Relaxed structures from a DFT study of one added water molecule (whole or as two hydroxyls) in amorphous InGaZnO4

They can include metastable forms and reference structures, such as a clean host or a free molecule. Learned potentials proposed many of the starting structures, and made any amorphous part.

A periodic cell (Ga24H2In24O97Zn24), relaxed in r2SCAN:
171
Lattice="12.747 0 0 0 12.747 0 0 0 12.747" pbc="T T T"
O 2.5 4.342 -0.001
In 8.653 1.797 0.056
O 6.807 2.921 0.105
O 9.965 3.421 0.172
In 7.034 10.18 0.183
O 6.778 5.75 0.307
O 10.41 6.947 0.312
O 3.803 6.957 0.296
O 8.223 12.271 0.251
Zn 5.046 2.071 0.49
In 0.414 3.314 0.601
O 5.968 8.366 0.59
Ga 9.974 11.553 0.598
O 9.047 9.643 0.696
In 3.362 11.623 0.676
O 11.29 0.162 0.773
O 0.966 6.661 1.141
O 1.517 12.595 1.139
Zn 3.919 8.707 1.322
O 12.564 10.242 1.442
O 3.943 0.825 1.535
H 11.281 1.713 1.742
Zn 6.979 7.14 1.687
Zn 3.282 4.071 1.804
Zn 6.65 4.316 1.816
O 4.996 3.336 2.046
Zn 10.06 4 1.955
O 8.464 1.657 2.131
Ga 10.343 6.913 2.133
O 11.567 2.539 2.215
O 1.711 2.952 2.158
Zn 12.487 12.111 2.178
Ga 2.144 1.149 2.375
O 3.895 10.439 2.435
O 7.029 10.359 2.386
O 9.64 11.476 2.536
In 7.767 12.502 2.531
O 11.251 5.4 2.599
O 8.552 7.271 2.721
O 8.318 4.436 2.859
In 8.964 9.408 2.858
O 3.447 7.771 3
O 10.934 8.426 2.976
In 1.526 6.848 3.121
Ga 12.387 9.508 3.117
Zn 5.02 1.607 3.173
O 6.186 6.061 3.206
O 0.536 0.82 3.431
Ga 5.486 10.671 3.376
O 3.001 5.157 3.478
O 5.917 12.46 3.614
Ga 4.463 6.403 3.712
O 3.167 1.587 3.98
In 8.387 2.591 4.033
O 1.127 8.804 3.97
O 11.976 11.088 3.962
Ga 11.906 2.114 4.098
Ga 8.002 5.874 4.198
Zn 2.992 9.628 4.169
O 6.375 2.158 4.443
O 8.373 0.367 4.632
O 10.305 3.281 4.669
In 2.339 3.489 4.744
In 11.429 5.221 4.678
O 5.086 9.52 4.739
In 10.046 11.743 4.657
O 0.236 3.424 4.939
O 0.503 6.284 4.859
O 8.997 9.828 4.876
Zn 0.402 12.316 4.911
O 9.699 6.366 4.957
O 2.364 11.513 4.998
O 11.249 0.748 5.151
Ga 3.215 0.365 5.388
Ga 6.657 0.433 5.501
O 4.483 6.885 5.468
O 7.701 4.486 5.56
O 7.36 7.179 5.827
O 4.074 3.55 5.942
Ga 5.761 8.209 5.857
O 4.848 0.018 6.048
Zn 6.017 3.328 6.064
In 0.592 7.91 6.145
In 9.51 8.155 6.078
O 11.558 8.911 6.135
O 2.175 1.341 6.565
Zn 9.584 3.858 6.58
Zn 3.907 5.47 6.6
O 2.27 9.072 6.628
O 11.399 4.873 6.841
Zn 1.869 10.905 6.824
O 10.139 11.637 6.783
O 0.166 11.996 6.821
O 1.908 4.422 6.881
O 6.795 1.746 6.982
Ga 0.169 3.792 6.99
O 7.07 11.862 7.01
Ga 7.333 5.685 7.114
H 7.765 1.82 7.174
Zn 11.725 10.488 7.157
In 10.864 0.812 7.294
O 5.675 4.945 7.446
O 9.325 2.137 7.552
O 12.506 2.096 7.57
O 5.554 8.774 7.58
Ga 8.592 11.191 7.696
In 3.166 2.818 7.834
O 8.47 9.349 7.81
Ga 1.042 0.595 7.945
O 10.161 7.18 7.979
In 5.308 12.379 8.038
O 8.662 4.76 8.1
O 3.445 6.771 8.186
O 0.33 7.156 8.265
In 3.62 8.899 8.25
Ga 11.573 5.94 8.481
O 2.172 11.903 8.459
O 4.477 1.474 8.646
O 7.034 6.787 8.836
O 0.156 4.471 8.923
Zn 10.035 8.915 8.94
In 1.817 5.726 9.05
O 11.678 9.937 9.07
O 11.897 0.297 9.242
In 5.103 5.91 9.23
O 4.614 10.706 9.177
O 1.731 1.821 9.28
In 6.859 8.874 9.305
O 9.354 11.616 9.338
In 8.71 2.897 9.438
O 3.401 4.321 9.364
In 8.921 6.307 9.633
Zn 0.28 8.538 9.741
O 2.148 9.343 9.757
In 12.534 2.462 9.861
O 6.664 3.262 9.986
O 6.154 0.107 10.115
Ga 5.541 1.863 10.075
O 10.68 3.168 10.135
Ga 2.042 11.185 10.139
Ga 11.206 11.513 10.058
O 10.916 5.987 10.262
O 8.891 8.294 10.439
O 5.04 7.85 10.546
Zn 8.072 12.236 10.658
O 8.664 1.314 10.831
O 6.914 10.395 10.773
Ga 5.167 11.406 10.832
Zn 2.559 1.263 10.948
O 1.962 6.743 10.919
O 8.605 4.74 10.991
O 0.472 11.338 11.137
Zn 3.654 4.008 11.239
O 5.257 5.203 11.188
Zn 3.174 8.38 11.224
O 3.234 12.161 11.197
O 4.257 2.159 11.446
Ga 10.538 4.457 11.461
Ga 6.916 4.328 11.634
O 12.349 8.401 11.572
O 10.558 10.876 11.681
O 0.718 1.876 11.795
In 10.244 8.747 11.973
O 12.302 4.706 12.171
Ga 5.449 6.876 12.189
Zn 0.135 0.076 12.366
Zn 12.254 6.624 12.446
Ga 2.21 6.16 12.64
Zn 0.669 9.777 12.56
O 2.668 9.615 12.691
O 5.287 11.309 12.662

A periodic cell (Ga24H2In24O97Zn24), relaxed in HSE06:
171
Lattice="12.747 0 0 0 12.747 0 0 0 12.747" pbc="T T T"
In 8.634 1.811 0.058
O 6.798 2.929 0.097
O 9.935 3.43 0.174
In 7.027 10.177 0.178
O 8.219 12.276 0.248
O 6.763 5.747 0.301
O 3.801 6.972 0.264
O 10.411 6.98 0.335
Zn 5.032 2.07 0.484
In 0.441 3.307 0.561
O 5.977 8.362 0.586
Ga 9.964 11.564 0.59
O 9.038 9.657 0.687
In 3.371 11.618 0.672
O 11.297 0.15 0.777
O 1.535 12.593 1.132
O 0.983 6.644 1.164
Zn 3.925 8.704 1.319
O 3.951 0.811 1.545
O 12.598 10.238 1.463
H 11.287 1.712 1.742
Zn 6.975 7.125 1.688
Zn 3.268 4.061 1.824
Zn 6.648 4.307 1.805
O 4.989 3.329 2.038
Zn 10.072 4.005 1.955
O 8.43 1.65 2.122
O 1.705 2.928 2.111
O 11.565 2.534 2.213
Ga 10.329 6.929 2.151
Zn 12.496 12.105 2.175
Ga 2.148 1.143 2.371
O 3.911 10.439 2.434
O 7.032 10.363 2.38
O 9.633 11.479 2.535
In 7.77 12.496 2.532
O 11.227 5.417 2.618
O 8.544 7.288 2.727
O 8.311 4.432 2.865
In 8.964 9.42 2.851
O 3.446 7.747 2.989
O 10.927 8.446 2.972
In 1.529 6.847 3.139
Ga 12.387 9.509 3.127
Zn 5.02 1.614 3.181
O 6.181 6.06 3.215
O 0.543 0.815 3.425
Ga 5.498 10.669 3.382
O 2.994 5.144 3.502
O 5.933 12.454 3.617
Ga 4.46 6.395 3.724
O 3.159 1.604 3.985
In 8.393 2.583 4.015
O 1.132 8.803 3.97
O 11.97 11.088 3.968
Ga 11.913 2.115 4.087
Zn 2.989 9.645 4.136
Ga 7.997 5.868 4.202
O 6.391 2.159 4.441
O 8.38 0.365 4.623
O 10.294 3.281 4.664
In 11.419 5.22 4.682
O 5.093 9.513 4.736
In 10.047 11.746 4.653
In 2.347 3.489 4.787
O 0.24 3.421 4.93
O 0.479 6.305 4.859
O 9.018 9.826 4.866
Zn 0.401 12.316 4.905
O 9.693 6.371 4.955
O 2.376 11.524 5
O 11.248 0.754 5.141
Ga 3.224 0.375 5.388
Ga 6.667 0.439 5.498
O 4.482 6.882 5.472
O 7.696 4.501 5.572
O 7.357 7.187 5.84
Ga 5.756 8.207 5.865
O 4.856 0.032 6.047
O 4.086 3.55 5.971
Zn 6.03 3.33 6.067
In 9.516 8.157 6.067
In 0.582 7.908 6.16
O 11.559 8.907 6.156
O 2.188 1.339 6.571
Zn 9.57 3.861 6.582
Zn 3.918 5.473 6.622
O 2.238 9.067 6.671
O 11.401 4.865 6.836
Zn 1.874 10.912 6.817
O 10.131 11.656 6.778
O 0.169 11.996 6.812
O 1.906 4.394 6.861
O 6.817 1.748 6.971
Ga 0.167 3.786 6.987
O 7.07 11.87 7.013
Ga 7.338 5.697 7.123
H 7.778 1.823 7.174
Zn 11.712 10.502 7.159
In 10.864 0.823 7.276
O 5.681 4.971 7.468
O 9.336 2.142 7.568
O 12.507 2.089 7.562
O 5.54 8.759 7.592
Ga 8.59 11.197 7.692
In 3.166 2.813 7.846
O 8.47 9.358 7.806
Ga 1.043 0.589 7.935
O 10.157 7.171 7.968
In 5.312 12.385 8.031
O 8.658 4.765 8.107
O 3.432 6.771 8.205
O 0.326 7.145 8.274
In 3.612 8.896 8.257
Ga 11.571 5.932 8.474
O 2.149 11.896 8.466
O 4.489 1.476 8.641
O 0.164 4.463 8.91
O 7.047 6.799 8.852
Zn 10.035 8.9 8.928
In 1.809 5.726 9.07
O 11.667 9.941 9.069
O 11.88 0.292 9.228
In 5.105 5.943 9.23
O 4.603 10.724 9.155
O 1.726 1.815 9.267
In 6.873 8.871 9.293
O 9.337 11.62 9.337
In 8.724 2.897 9.447
O 3.385 4.325 9.355
In 8.929 6.303 9.634
Zn 0.276 8.545 9.749
In 12.53 2.443 9.838
O 2.157 9.339 9.767
O 6.682 3.242 9.99
Ga 11.179 11.513 10.044
O 6.152 0.1 10.112
Ga 5.549 1.857 10.072
Ga 2.044 11.179 10.142
O 10.691 3.148 10.152
O 10.911 5.958 10.245
O 8.918 8.285 10.44
O 5.04 7.846 10.543
Zn 8.067 12.25 10.661
O 8.66 1.327 10.844
O 6.901 10.372 10.765
Ga 5.168 11.395 10.815
Zn 2.567 1.254 10.928
O 1.944 6.731 10.931
O 8.607 4.742 10.986
O 0.483 11.335 11.141
Zn 3.673 4.017 11.227
O 5.274 5.209 11.164
Zn 3.169 8.368 11.236
O 3.238 12.155 11.192
O 4.26 2.163 11.433
Ga 10.54 4.444 11.462
Ga 6.92 4.326 11.623
O 12.34 8.404 11.582
O 10.558 10.881 11.678
O 0.711 1.873 11.771
In 10.242 8.758 11.978
O 12.282 4.712 12.206
Ga 5.455 6.88 12.18
Zn 0.141 0.073 12.367
Zn 12.249 6.635 12.491
Ga 2.213 6.156 12.649
Zn 0.67 9.785 12.561
O 5.284 11.293 12.644
O 2.518 4.348 12.742
O 2.675 9.621 12.697

A periodic cell (Ga24H2In24O97Zn24), relaxed in r2SCAN:
171
Lattice="12.747 0 0 0 12.747 0 0 0 12.747" pbc="T T T"
In 8.759 1.826 0.128
O 6.854 2.953 0.127
O 10.078 3.453 0.213
O 3.789 7.07 0.207
In 7.055 10.195 0.207
O 6.785 5.778 0.33
O 10.418 6.951 0.329
O 8.225 12.26 0.27
Zn 5.087 2.112 0.51
O 5.989 8.39 0.598
Ga 9.98 11.523 0.594
O 11.263 0.127 0.701
O 9.071 9.648 0.727
In 3.35 11.655 0.703
In 0.041 3.178 0.796
O 1.008 6.744 1.143
O 1.515 12.644 1.132
Zn 3.895 8.742 1.325
O 3.96 0.86 1.541
O 12.559 10.319 1.458
Zn 6.982 7.168 1.704
Zn 3.262 4.064 1.79
Zn 6.669 4.331 1.83
Zn 10.101 4.028 2.037
O 1.68 2.98 2.14
O 5.006 3.362 2.079
O 8.356 1.683 2.156
Ga 10.35 6.975 2.152
Zn 12.418 12.225 2.183
Ga 2.135 1.193 2.367
O 11.519 2.711 2.403
O 7.029 10.375 2.411
O 3.885 10.465 2.456
In 7.764 12.506 2.533
O 11.271 5.499 2.648
O 9.639 11.51 2.565
O 8.554 7.312 2.748
O 8.339 4.463 2.877
In 8.972 9.449 2.901
O 3.445 7.793 2.995
O 10.935 8.495 2.989
In 1.513 6.874 3.133
Ga 12.395 9.576 3.124
Zn 5.018 1.631 3.169
O 6.185 6.091 3.216
Ga 5.478 10.672 3.387
O 0.553 0.842 3.451
O 2.997 5.185 3.467
Ga 4.457 6.428 3.715
O 5.919 12.458 3.663
O 3.168 1.611 3.987
In 8.422 2.611 4.047
O 1.122 8.841 3.981
O 11.976 11.144 3.987
Ga 11.922 2.154 4.099
Ga 8.016 5.928 4.197
Zn 2.981 9.653 4.185
O 6.384 2.15 4.462
O 8.373 0.405 4.669
In 2.318 3.523 4.701
In 11.424 5.247 4.714
In 10.058 11.797 4.683
O 10.249 3.34 4.832
O 5.067 9.556 4.769
O 0.514 6.308 4.886
O 8.985 9.885 4.916
Zn 0.409 12.356 4.94
O 0.246 3.447 5.025
O 9.695 6.406 4.999
O 2.381 11.549 5.029
O 11.266 0.807 5.195
Ga 3.211 0.408 5.404
Ga 6.632 0.418 5.459
O 7.634 4.573 5.531
O 4.471 6.911 5.474
Zn 5.956 3.544 5.816
O 7.356 7.247 5.848
O 4.043 3.591 5.902
Ga 5.744 8.236 5.88
O 4.851 0.091 6.101
In 9.498 8.203 6.105
O 11.55 8.952 6.149
In 0.58 7.943 6.16
O 2.209 1.369 6.626
Zn 3.841 5.515 6.611
O 2.264 9.097 6.648
Zn 9.613 3.889 6.65
Zn 1.879 10.932 6.848
O 10.139 11.692 6.809
O 11.431 4.922 6.89
O 0.194 12.024 6.86
O 6.87 2.019 6.959
Ga 0.199 3.829 7.026
O 1.94 4.476 6.952
Ga 7.321 5.725 7.111
O 7.074 12.064 7.095
Zn 11.721 10.527 7.174
In 10.882 0.86 7.336
H 7.872 1.988 7.276
O 5.648 4.994 7.423
O 9.263 2.124 7.623
O 12.533 2.136 7.636
O 5.535 8.85 7.59
H 6.185 1.93 7.681
Ga 8.585 11.28 7.733
O 8.437 9.439 7.847
In 3.208 2.845 7.855
Ga 1.061 0.621 8.003
O 10.152 7.229 8.002
O 8.648 4.777 8.099
In 5.205 12.291 8.077
O 3.444 6.796 8.209
O 0.342 7.191 8.283
In 3.6 8.898 8.28
O 4.798 1.633 8.479
Ga 11.591 5.994 8.502
O 2.257 11.943 8.475
O 7.047 6.817 8.817
O 0.174 4.497 8.97
Zn 10.007 8.967 8.963
In 1.831 5.739 9.08
O 11.67 9.956 9.078
In 5.12 5.938 9.222
O 11.94 0.319 9.262
O 1.815 1.831 9.337
In 6.845 8.896 9.335
O 4.599 10.688 9.261
O 3.446 4.34 9.372
O 9.368 11.706 9.359
In 8.758 2.928 9.536
In 8.927 6.324 9.633
Zn 0.28 8.559 9.774
O 2.148 9.368 9.783
In 12.598 2.519 9.917
O 6.701 3.268 10.021
O 6.133 0.107 10.133
Ga 5.577 1.867 10.149
Ga 11.23 11.531 10.074
O 10.724 3.2 10.174
Ga 2.072 11.212 10.162
O 10.928 6.029 10.275
O 5.07 7.891 10.529
O 8.868 8.303 10.454
Zn 8.093 12.254 10.722
O 6.926 10.427 10.806
O 8.673 1.337 10.908
O 1.939 6.766 10.927
Ga 5.179 11.421 10.9
O 8.647 4.762 11.018
Zn 2.506 1.316 11.113
O 0.475 11.348 11.121
Zn 3.719 4.044 11.24
O 5.321 5.25 11.174
O 3.243 12.207 11.226
Zn 3.165 8.389 11.261
O 4.274 2.168 11.456
Ga 10.604 4.514 11.489
O 12.353 8.416 11.604
Ga 6.952 4.362 11.665
O 10.53 10.847 11.654
O 0.675 1.905 11.859
In 10.244 8.736 11.977
O 12.364 4.71 12.227
Ga 5.471 6.917 12.184
Zn 0.118 0.07 12.359
Zn 12.285 6.636 12.505
Ga 2.217 6.151 12.642
Zn 0.659 9.801 12.588
O 2.638 4.391 12.741
O 2.656 9.677 12.701
O 5.291 11.319 12.72

A periodic cell (Ga24H2In24O97Zn24), relaxed in HSE06:
171
Lattice="12.747 0 0 0 12.747 0 0 0 12.747" pbc="T T T"
In 8.721 1.847 0.127
O 6.835 2.964 0.12
O 10.04 3.458 0.212
O 3.795 7.09 0.182
In 7.05 10.194 0.2
O 6.769 5.774 0.325
O 10.425 6.983 0.349
O 8.217 12.26 0.268
Zn 5.061 2.117 0.511
O 6.005 8.388 0.59
Ga 9.969 11.533 0.583
O 11.277 0.098 0.708
O 9.065 9.662 0.718
In 3.361 11.65 0.699
In 0.028 3.15 0.778
O 1.536 12.638 1.123
O 1.026 6.716 1.165
Zn 3.898 8.74 1.325
O 12.605 10.302 1.482
O 3.969 0.844 1.562
Zn 6.979 7.155 1.706
Zn 3.242 4.054 1.814
Zn 6.658 4.329 1.823
Zn 10.101 4.037 2.032
O 8.327 1.672 2.146
O 1.669 2.949 2.067
O 4.997 3.354 2.082
Ga 10.339 6.988 2.167
Zn 12.438 12.202 2.176
Ga 2.141 1.19 2.36
O 11.519 2.713 2.392
O 7.031 10.377 2.405
O 3.902 10.461 2.456
In 7.768 12.496 2.531
O 9.631 11.509 2.562
O 11.245 5.509 2.665
O 8.548 7.324 2.752
O 8.325 4.453 2.885
In 8.972 9.458 2.892
O 3.443 7.766 2.986
O 10.928 8.509 2.987
Ga 12.397 9.57 3.138
Zn 5.014 1.646 3.188
O 6.179 6.091 3.225
In 1.517 6.868 3.15
O 0.559 0.836 3.438
Ga 5.49 10.668 3.391
O 2.988 5.167 3.502
Ga 4.453 6.418 3.728
O 5.936 12.449 3.666
O 3.155 1.639 3.999
In 8.429 2.594 4.028
O 1.129 8.834 3.983
O 11.971 11.139 3.992
Ga 11.94 2.15 4.078
Ga 8.013 5.92 4.199
Zn 2.978 9.669 4.158
O 6.403 2.144 4.475
O 8.38 0.399 4.654
In 11.413 5.243 4.716
In 10.06 11.797 4.674
O 10.23 3.344 4.825
In 2.331 3.534 4.776
O 5.074 9.549 4.767
O 0.488 6.327 4.885
O 9.007 9.881 4.904
Zn 0.408 12.356 4.929
O 0.247 3.443 5.01
O 9.69 6.41 4.995
O 2.392 11.564 5.029
O 11.261 0.816 5.176
Ga 3.218 0.422 5.407
Ga 6.639 0.409 5.445
O 7.63 4.594 5.548
O 4.473 6.907 5.479
Zn 5.979 3.54 5.835
O 4.07 3.588 5.946
O 7.358 7.261 5.862
Ga 5.74 8.235 5.887
O 4.857 0.098 6.099
In 9.507 8.203 6.09
In 0.572 7.941 6.173
O 11.553 8.948 6.167
O 2.22 1.369 6.638
Zn 9.594 3.896 6.646
Zn 3.863 5.517 6.639
O 2.233 9.098 6.684
Zn 1.88 10.943 6.838
O 10.133 11.712 6.799
O 0.191 12.028 6.844
O 1.938 4.439 6.912
O 11.431 4.915 6.884
O 6.875 2.021 6.979
Ga 0.194 3.823 7.022
Ga 7.329 5.746 7.122
O 7.078 12.068 7.082
Zn 11.71 10.542 7.17
In 10.88 0.874 7.31
H 7.864 1.994 7.29
O 5.66 5.031 7.452
O 9.272 2.132 7.635
O 12.529 2.131 7.626
O 5.519 8.829 7.603
H 6.192 1.935 7.694
Ga 8.588 11.287 7.726
O 8.435 9.452 7.846
In 3.208 2.837 7.874
Ga 1.052 0.614 7.998
O 10.15 7.224 7.989
O 8.648 4.788 8.106
In 5.225 12.306 8.068
O 3.426 6.798 8.227
O 0.338 7.181 8.289
In 3.59 8.9 8.281
O 4.802 1.63 8.489
Ga 11.589 5.989 8.491
O 2.221 11.935 8.481
O 7.065 6.835 8.834
O 0.188 4.489 8.952
Zn 10.005 8.955 8.95
In 1.823 5.742 9.105
O 11.66 9.961 9.071
O 11.928 0.314 9.242
In 5.123 5.984 9.223
O 4.59 10.717 9.232
O 1.804 1.829 9.328
In 6.857 8.897 9.325
O 3.43 4.349 9.359
O 9.355 11.714 9.353
In 8.77 2.928 9.542
In 8.937 6.324 9.635
Zn 0.276 8.569 9.778
O 2.159 9.365 9.789
In 12.593 2.505 9.898
O 6.72 3.247 10.029
O 6.137 0.102 10.134
Ga 11.209 11.533 10.057
Ga 5.586 1.86 10.153
O 10.732 3.184 10.184
Ga 2.07 11.208 10.164
O 10.927 6 10.256
O 5.075 7.894 10.524
O 8.899 8.296 10.457
Zn 8.091 12.266 10.723
O 6.914 10.408 10.797
O 8.673 1.349 10.92
O 1.927 6.754 10.943
Ga 5.177 11.412 10.882
O 8.647 4.766 11.012
Zn 2.505 1.311 11.098
O 5.343 5.264 11.146
O 0.48 11.341 11.121
Zn 3.748 4.055 11.224
O 3.242 12.203 11.22
Zn 3.161 8.384 11.268
O 4.274 2.17 11.445
Ga 10.603 4.501 11.488
O 12.347 8.415 11.61
O 10.527 10.854 11.647
Ga 6.955 4.365 11.654
O 0.657 1.899 11.838
In 10.249 8.746 11.983
Ga 5.479 6.925 12.175
O 12.34 4.705 12.255
Zn 0.125 0.061 12.357
Zn 12.285 6.638 12.54
Zn 0.663 9.803 12.588
O 2.697 4.412 12.743
Ga 2.232 6.15 12.654
O 2.664 9.684 12.706
O 5.286 11.304 12.7
